Relaxed crystal structures

LiBF4 (I41/amd), relaxed in PBEsol:
{"group": "I4_1/amd", "origin": 2, "cell": {"a": 6.548, "c": 5.534}, "sites": [["Li", "4a", 0, 0.75, 0.125], ["B", "4b", 0, 0.25, 0.375], ["F", "16h", 0, 0.0779, 0.2227]]}
